Relaxed crystal structures

Mg2CuIn2 (I4/mmm), relaxed in r2SCAN:
{"group": "I4/mmm", "cell": {"a": 3.117, "c": 21.127}, "sites": [["Cu", "2a", 0, 0, 0], ["Mg", "4e", 0, 0, 0.4251], ["In", "4e", 0, 0, 0.187]]}

Mg3Cu4In2 (R-3m), relaxed in r2SCAN:
{"group": "R-3m", "cell": {"a": 4.447, "c": 26.746}, "sites": [["Mg", "3a", 0, 0, 0], ["Mg", "6c", 0, 0, 0.3989], ["Cu", "6c", 0, 0, 0.7031], ["Cu", "6c", 0, 0, 0.0983], ["In", "6c", 0, 0, 0.8018]]}

Mg4Cu3Sn4 (P-4m2), relaxed in r2SCAN:
{"group": "P-4m2", "cell": {"a": 4.351, "c": 12.23}, "sites": [["Cu", "1a", 0, 0, 0], ["Cu", "2f", 0.5, 0.5, 0.2551], ["Sn", "2g", 0, 0.5, 0.1277], ["Mg", "2g", 0, 0.5, 0.874], ["Mg", "2g", 0, 0.5, 0.389], ["Sn", "2g", 0, 0.5, 0.6283]]}

Mg4Cu3Bi4 (P-4m2), relaxed in r2SCAN:
{"group": "P-4m2", "cell": {"a": 4.445, "c": 12.633}, "sites": [["Cu", "1a", 0, 0, 0], ["Cu", "2f", 0.5, 0.5, 0.2537], ["Bi", "2g", 0, 0.5, 0.1242], ["Mg", "2g", 0, 0.5, 0.8704], ["Mg", "2g", 0, 0.5, 0.3838], ["Bi", "2g", 0, 0.5, 0.6228]]}

Mg4Cu3As4 (P-42m), relaxed in r2SCAN:
{"group": "P-42m", "cell": {"a": 5.559, "c": 6.17}, "sites": [["Cu", "1d", 0.5, 0.5, 0], ["Cu", "2e", 0.5, 0, 0], ["As", "4n", 0.2443, 0.2443, 0.2463], ["Mg", "4n", 0.2497, 0.2497, 0.6806]]}
